Relaxed crystal structures

IrAl (Pm-3m), relaxed in PBEsol:
{"group": "Pm-3m", "cell": {"a": 2.989}, "sites": [["Ir", "1a", 0, 0, 0], ["Al", "1b", 0.5, 0.5, 0.5]]}

HfPd (Pm-3m), relaxed in LDA:
{"group": "Pm-3m", "cell": {"a": 3.254}, "sites": [["Hf", "1a", 0, 0, 0], ["Pd", "1b", 0.5, 0.5, 0.5]]}

ZrPd (Pm-3m), relaxed in LDA:
{"group": "Pm-3m", "cell": {"a": 3.28}, "sites": [["Zr", "1a", 0, 0, 0], ["Pd", "1b", 0.5, 0.5, 0.5]]}
